Relaxed surfaces of HfAgF7 (P21)

Miller indices refer to the conventional cell with roughly a = 5.7 Å, b = 5.4 Å, c = 7.9 Å, beta = 100.6°. A slab's termination, or an adsorbate's site, needn't be the most stable one. Unless it was free, the lattice is the bulk crystal's, which may come from another functional.

A (11-1) slab (12 Ag, 84 F and 12 Hf atoms), relaxed in r2SCAN+rVV10 with the first 38 atoms held:
108
Lattice="8.7202 0 0 3.3633 14.5772 0 0 0 27.0499" pbc="T T F"
F 5.872 3.216 11.918
F 3.194 10.505 11.918
F 4.229 0.85 12.242
F 5.007 5.634 12.171
F 10.27 8.139 12.242
F 11.048 12.923 12.171
F 3.398 3.538 12.275
F 7.855 4.581 12.334
F 9.44 10.827 12.275
F 5.177 11.87 12.334
Hf 7.662 2.504 12.674
Hf 4.984 9.792 12.674
Ag 6.842 6.316 12.799
Ag 4.164 13.604 12.799
F 8.686 0.846 13.287
F 6.007 8.134 13.287
F 2.2 5.847 13.436
F 8.241 13.136 13.436
F 0.754 3.153 13.513
F 6.796 10.441 13.513
F 6.211 1.182 13.63
F 8.651 6.875 13.596
F 3.533 8.47 13.63
F 5.972 14.163 13.596
Ag 2.563 3.914 14.12
Ag 8.605 11.203 14.12
Hf 4.421 0.385 14.295
Hf 10.463 7.673 14.295
F 3.048 1.918 14.383
F 9.09 9.207 14.383
F 7.205 3.249 14.548
F 4.527 10.538 14.548
F 4.398 4.499 14.838
F 6.357 5.931 14.775
F 10.44 11.788 14.838
F 3.678 13.219 14.775
F 3.194 6.638 15.556
F 9.236 13.927 15.556
F 7.013 6.247 7.704
F 4.335 13.535 7.704
F 9.753 6.379 8.209
F 7.074 13.667 8.209
F 8.613 1.476 8.399
F 5.934 8.764 8.399
F 8.663 4.109 8.966
F 5.984 11.398 8.966
F 2.403 0.991 9.051
Ag 1.229 2.557 9.084
F 8.444 8.279 9.051
Ag 7.271 9.845 9.084
Hf 8.14 6.084 9.193
Hf 5.461 13.372 9.193
F 4.847 2.471 9.729
F 10.889 9.76 9.729
F 2.641 3.762 9.773
F 8.683 11.051 9.773
F 6.271 4.853 9.859
F 3.817 5.921 9.853
F 3.593 12.142 9.859
F 9.858 13.21 9.853
Hf 4.556 4.119 10.664
F 9.781 6.016 10.733
Hf 10.598 11.408 10.664
F 7.103 13.304 10.734
F 7.324 6.978 10.875
Ag 2.661 7.154 10.927
F 4.645 14.267 10.875
Ag 8.703 14.442 10.927
F 8.821 2.54 11.1
F 6.143 9.828 11.1
F 6.938 0.97 11.182
F 4.26 8.259 11.182
F 1.386 4.437 15.725
F 7.428 11.725 15.725
F 5.103 1.771 15.824
F 2.424 9.06 15.824
F 9.433 7.035 15.952
F 6.754 14.323 15.952
F 7.87 0.797 16.051
F 5.191 8.085 16.051
Hf 4.948 5.864 16.392
Hf 10.99 13.152 16.392
Ag 6.81 2.34 16.623
Ag 4.132 9.629 16.623
F 1.835 2.058 16.707
F 7.877 9.347 16.707
F 5.888 4.005 17.089
F 6.857 6.304 17.133
F 3.209 11.294 17.089
F 4.178 13.593 17.133
F 3.445 4.504 17.233
F 9.487 11.793 17.233
Ag 2.421 0.072 17.695
F 8.335 3.018 17.673
Hf 1.64 3.742 17.721
Ag 8.463 7.361 17.695
F 5.656 10.306 17.673
Hf 7.682 11.031 17.721
F 4.404 6.673 18.021
F 10.446 13.961 18.021
F 3.924 1.033 18.29
F 9.422 5.358 18.278
F 9.966 8.322 18.29
F 6.744 12.646 18.278
F 1.513 0.429 19.286
F 7.554 7.717 19.286
F 2.186 3.174 19.421
F 8.228 10.462 19.421

A (11-1) slab (12 Ag, 84 F and 12 Hf atoms), relaxed in r2SCAN+rVV10 with the first 38 atoms held:
108
Lattice="8.7202 0 0 3.3633 14.5772 0 0 0 27.0499" pbc="T T F"
F 5.872 3.216 11.918
F 3.194 10.505 11.918
F 4.229 0.85 12.242
F 5.007 5.634 12.171
F 10.27 8.139 12.242
F 11.048 12.923 12.171
F 3.398 3.538 12.275
F 7.855 4.581 12.334
F 9.44 10.827 12.275
F 5.177 11.87 12.334
Hf 7.662 2.504 12.674
Hf 4.984 9.792 12.674
Ag 6.842 6.316 12.799
Ag 4.164 13.604 12.799
F 8.686 0.846 13.287
F 6.007 8.134 13.287
F 2.2 5.847 13.436
F 8.241 13.136 13.436
F 0.754 3.153 13.513
F 6.796 10.441 13.513
F 6.211 1.182 13.63
F 8.651 6.875 13.596
F 3.533 8.47 13.63
F 5.972 14.163 13.596
Ag 2.563 3.914 14.12
Ag 8.605 11.203 14.12
Hf 4.421 0.385 14.295
Hf 10.463 7.673 14.295
F 3.048 1.918 14.383
F 9.09 9.207 14.383
F 7.205 3.249 14.548
F 4.527 10.538 14.548
F 4.398 4.499 14.838
F 6.357 5.931 14.775
F 10.44 11.788 14.838
F 3.678 13.219 14.775
F 3.194 6.638 15.556
F 9.236 13.927 15.556
F 7.033 6.247 7.698
F 4.354 13.536 7.698
F 9.773 6.385 8.233
F 7.094 13.674 8.233
F 8.619 1.477 8.398
F 5.94 8.765 8.398
F 8.666 4.114 8.966
F 5.987 11.402 8.966
F 2.409 0.994 9.052
Ag 1.233 2.559 9.085
F 8.451 8.282 9.052
Ag 7.275 9.847 9.085
Hf 8.147 6.087 9.196
Hf 5.468 13.376 9.196
F 4.849 2.473 9.731
F 10.891 9.762 9.73
F 2.645 3.766 9.773
F 8.687 11.054 9.773
F 6.268 4.86 9.855
F 3.809 5.928 9.858
F 3.589 12.148 9.855
F 9.851 13.217 9.858
Hf 4.559 4.121 10.667
Hf 10.601 11.41 10.667
F 9.785 6.01 10.751
F 7.106 13.299 10.751
F 7.328 6.978 10.873
Ag 2.658 7.15 10.936
F 4.65 14.267 10.873
Ag 8.7 14.439 10.936
F 8.814 2.533 11.093
F 6.136 9.821 11.093
F 6.929 0.966 11.175
F 4.251 8.255 11.175
F 1.359 4.308 15.746
F 7.401 11.596 15.746
F 5.038 1.732 15.797
F 2.36 9.021 15.797
F 9.415 6.958 15.941
F 6.736 14.246 15.941
F 7.904 0.729 16.057
F 5.226 8.018 16.057
Hf 4.966 5.885 16.397
Hf 11.007 13.174 16.397
Ag 6.805 2.336 16.616
Ag 4.126 9.625 16.616
F 1.957 1.975 16.881
F 7.998 9.264 16.881
F 5.878 4.098 17.048
F 3.199 11.387 17.048
F 3.396 4.538 17.232
F 6.949 6.343 17.153
F 9.438 11.826 17.233
F 4.271 13.631 17.153
Ag 2.52 0.053 17.707
F 8.405 3.058 17.695
Ag 8.561 7.342 17.707
F 5.727 10.347 17.695
Hf 1.619 3.761 17.767
Hf 7.661 11.05 17.767
F 4.477 6.633 18.074
F 10.518 13.921 18.074
F 4.076 0.928 18.29
F 9.487 5.458 18.337
F 10.118 8.216 18.29
F 6.809 12.747 18.337
F 1.685 0.394 19.34
F 7.727 7.682 19.34
F 2.185 3.212 19.468
F 8.227 10.5 19.468

A (011) slab (12 Ag, 84 F and 12 Hf atoms), relaxed in r2SCAN+rVV10 with the first 42 atoms held:
108
Lattice="10.2091 0 0 -4.5757 10.3694 0 0 0 28.2465" pbc="T T F"
Ag 6.534 2.252 11.868
Ag 4.247 7.437 11.868
Ag 1.361 2.921 12.011
Ag -0.927 8.106 12.011
F 9.881 0.014 12.143
F 7.594 5.199 12.143
F 5.178 3.648 12.548
F 2.89 8.832 12.548
F 1.735 1.092 12.885
F -0.553 6.277 12.885
F 6.099 0.677 13.14
F 8.068 2.87 13.09
F 3.811 5.861 13.14
F 5.78 8.055 13.09
F 2.833 3.565 13.29
F 0.545 8.75 13.29
F 0.096 3.747 13.428
F -2.192 8.931 13.428
Hf -1.625 4.771 13.909
Hf -3.913 9.955 13.909
Hf 4.435 4.353 14.397
Hf 2.147 9.537 14.397
F 6.503 4.4 14.457
F 4.215 9.585 14.457
F 4.439 2.311 14.732
F 2.152 7.496 14.732
F -0.114 1.287 14.795
F -2.401 6.472 14.795
F 2.157 0.326 15.185
F -0.131 5.511 15.185
F 7.207 1.055 15.265
F 4.919 6.239 15.265
F 2.714 4.787 15.409
F 0.427 9.971 15.409
F 8.611 3.59 15.576
F 6.323 8.774 15.576
Ag 3.774 1.034 16.236
Ag 1.486 6.219 16.236
Ag 8.809 1.703 16.379
Ag 6.522 6.888 16.379
F 4.833 3.981 16.511
F 2.545 9.165 16.511
F 0.289 5.072 7.771
F -2 10.257 7.771
F 3.799 2.134 8.127
F 1.024 2.449 8.072
F 1.511 7.318 8.127
F -1.265 7.633 8.072
Ag -0.59 3.397 8.177
F 7.942 4.428 8.215
Ag -2.879 8.581 8.177
F 5.654 9.613 8.215
F 8.825 1.651 8.559
F 6.536 6.836 8.559
F 2.495 4.708 8.991
F 0.206 9.893 8.991
F 5.678 4.588 9.21
F 3.39 9.772 9.21
Hf 3.499 0.86 9.485
Hf 1.212 6.045 9.485
F 1.419 0.326 9.963
Hf 9.494 0.254 10.024
Hf 7.207 5.439 10.024
F -0.869 5.511 9.963
F 5.201 1.6 10.452
F 7.513 3.437 10.474
F 2.914 6.785 10.452
F 5.225 8.622 10.474
F -0.139 2.24 10.716
F 2.827 2.425 10.707
F -2.427 7.425 10.716
F 0.54 7.61 10.707
F 7.82 0.869 11.086
F 5.532 6.054 11.086
F 1.2 4.817 11.254
F -1.088 10.002 11.254
F 2.444 2.377 16.975
F 0.156 7.562 16.975
F 6.965 5.047 17.203
F 4.677 10.231 17.203
F 0.077 2.471 17.629
F -2.211 7.656 17.629
F 5.11 1.713 17.711
F 2.822 6.898 17.711
F 7.456 2.622 17.936
F 1.175 4.786 17.856
F 5.168 7.806 17.936
F -1.113 9.97 17.857
Hf 5.774 3.694 18.258
Hf 3.486 8.879 18.258
F 3.662 3.909 18.744
F 1.375 9.094 18.744
Hf 1.686 3.035 18.755
Hf -0.602 8.219 18.755
F 3.008 1.597 19.547
F 5.981 5.092 19.514
F 0.72 6.781 19.547
F 3.694 10.277 19.515
F 0.609 2.178 20.065
F 5.634 2.649 20.111
F -1.679 7.363 20.066
F 3.346 7.833 20.111
Ag 4.735 0.933 20.278
Ag 2.447 6.118 20.278
F 1.638 4.362 20.423
F -0.65 9.547 20.423
F 6.21 0.286 21.194
F 3.922 5.47 21.195

A (101) slab (8 Ag, 56 F and 8 Hf atoms), relaxed in r2SCAN+rVV10:
72
Lattice="5.3087 0 0 0 10.5393 0 0 0 31.8968" pbc="T T F"
F 2.159 2.283 7.744
F 0.198 4.873 8.353
F 2.59 4.818 8.602
F 4.845 2.565 8.711
Ag 1.399 6.337 8.679
F 0.075 7.724 8.734
F 2.679 7.804 8.86
F 4.422 9.798 9.084
Hf 1.299 3.081 9.212
F 3.965 6.29 10.28
F 1.151 1.486 10.434
Hf 4.078 8.429 10.375
F 2.357 9.649 10.548
F 2.921 3.332 10.601
F 0.474 4.195 10.843
F 0.522 7.717 11.393
F 4.744 9.938 11.617
Ag 3.987 4.758 11.66
Ag 1.34 0.144 11.999
F 3.02 7.845 12.094
F 2.149 5.512 12.282
F 2.963 1.191 12.771
F 4.916 6.08 12.991
F 4.243 3.356 13.124
F 0.348 1.402 13.286
Hf 1.381 7.114 13.296
F 1.358 9.225 13.437
F 3.994 10.157 14.359
Hf 4.018 1.742 14.46
F 2.29 2.94 14.638
F 1.378 5.49 14.632
F 2.948 7.377 14.577
F 0.291 7.71 14.967
F 4.749 3.347 15.537
F 0.319 1.052 15.756
Ag 3.975 8.682 15.802
F 2.973 1.141 16.139
Ag 1.321 4.05 16.093
F 2.095 9.386 16.357
F 2.945 5.023 16.928
F 0.293 5.356 17.317
F 4.032 7.242 17.263
F 4.945 9.792 17.257
Hf 1.364 0.451 17.435
F 1.34 2.576 17.536
F 4.011 3.508 18.457
F 3.002 0.791 18.609
Hf 4.035 5.618 18.599
F 1.589 9.377 18.771
F 2.261 6.652 18.904
F 0.309 1.002 19.123
F 4.803 7.22 19.612
F 0.365 4.887 19.8
Ag 3.994 2.049 19.895
Ag 1.332 7.975 20.235
F 2.09 2.794 20.278
F 3.177 5.015 20.502
F 3.128 8.537 21.051
F 5.011 3.084 21.346
F 0.266 9.4 21.292
F 3.806 0.708 21.46
Hf 1.423 4.303 21.52
F 1.311 6.442 21.615
Hf 3.953 9.651 22.682
F 1.767 2.934 22.811
F 0.024 4.929 23.034
F 2.729 5.008 23.16
Ag 4.052 6.395 23.215
F 2.19 10.167 23.181
F 5.244 7.914 23.292
F 2.852 7.859 23.541
F 4.811 10.448 24.152

A (101) slab (12 Ag, 84 F and 12 Hf atoms), relaxed in r2SCAN+rVV10 with the first 44 atoms held:
108
Lattice="5.3087 0 0 0 10.5393 0 0 0 40.161" pbc="T T F"
F 0.332 7.73 14.966
F 4.784 3.374 15.488
F 0.352 1.08 15.764
Ag 4.006 8.689 15.801
F 3.006 1.111 16.132
Ag 1.352 4.041 16.096
F 2.13 9.357 16.409
F 2.986 5 16.931
F 4.145 7.199 17.207
F 4.951 9.813 17.248
Hf 1.388 0.45 17.441
F 0.362 5.292 17.398
F 1.418 2.58 17.54
F 4.072 3.489 18.488
F 3.016 0.777 18.631
Hf 4.042 5.619 18.588
F 2.297 6.795 18.781
F 1.491 9.41 18.822
F 0.332 1.069 19.098
F 4.784 7.252 19.62
Ag 4.006 2.028 19.933
F 0.352 4.958 19.896
Ag 1.352 7.919 20.228
F 3.006 4.99 20.265
F 2.13 2.695 20.541
F 2.986 8.879 21.063
F 4.145 0.538 21.34
F 4.951 3.152 21.38
F 0.362 9.17 21.53
Hf 1.388 4.328 21.573
F 1.418 6.458 21.673
F 4.072 7.368 22.621
Hf 4.042 9.498 22.72
F 3.016 4.655 22.763
F 2.297 0.134 22.913
F 1.491 2.749 22.954
F 0.332 4.947 23.23
F 4.784 0.591 23.752
F 0.352 8.836 24.029
Ag 4.006 5.906 24.065
Ag 1.352 1.258 24.36
F 3.006 8.868 24.397
F 2.13 6.574 24.673
F 2.986 2.218 25.195
F 2.18 2.278 7.74
F 0.227 4.876 8.342
F 2.619 4.818 8.59
F 4.869 2.571 8.712
Ag 1.429 6.338 8.672
F 0.106 7.727 8.733
F 2.708 7.805 8.855
F 4.45 9.798 9.08
Hf 1.326 3.085 9.206
F 3.991 6.291 10.275
F 1.175 1.495 10.436
Hf 4.106 8.428 10.371
F 2.385 9.65 10.543
F 2.946 3.34 10.592
F 0.506 4.21 10.832
F 0.547 7.715 11.396
F 4.772 9.938 11.612
Ag 4.017 4.76 11.654
Ag 1.367 0.144 11.993
F 3.045 7.838 12.086
F 2.183 5.502 12.304
F 2.992 1.182 12.771
F 4.95 6.073 12.994
F 4.264 3.336 13.093
F 0.381 1.397 13.291
Hf 1.412 7.114 13.298
F 1.396 9.228 13.431
F 4.034 10.157 14.356
Hf 4.047 1.74 14.455
F 2.324 2.939 14.639
F 2.985 7.382 14.57
F 1.398 5.506 14.657
F 4.052 4.442 25.504
F 4.979 7.008 25.522
F 0.331 2.566 25.591
Hf 1.393 8.207 25.706
F 1.38 10.33 25.805
F 4.051 0.72 26.73
Hf 4.066 2.833 26.863
F 3.036 8.551 26.87
F 1.61 6.611 27.068
F 2.296 3.874 27.167
F 0.338 8.766 27.391
F 4.838 4.446 27.857
F 0.391 2.109 28.075
Ag 4.022 9.803 28.168
F 2.118 0.009 28.549
Ag 1.362 5.187 28.506
F 3.202 2.232 28.765
F 3.16 5.737 29.329
F 5.039 0.298 29.618
F 0.292 6.607 29.569
F 3.83 8.453 29.725
Hf 1.452 1.519 29.79
F 1.337 3.656 29.886
Hf 3.981 6.863 30.955
F 1.795 0.15 31.082
F 0.054 2.142 31.306
F 2.761 2.221 31.428
F 2.215 7.376 31.449
Ag 4.083 3.609 31.489
F 5.273 5.129 31.571
F 2.882 5.072 31.818
F 4.834 7.67 32.421
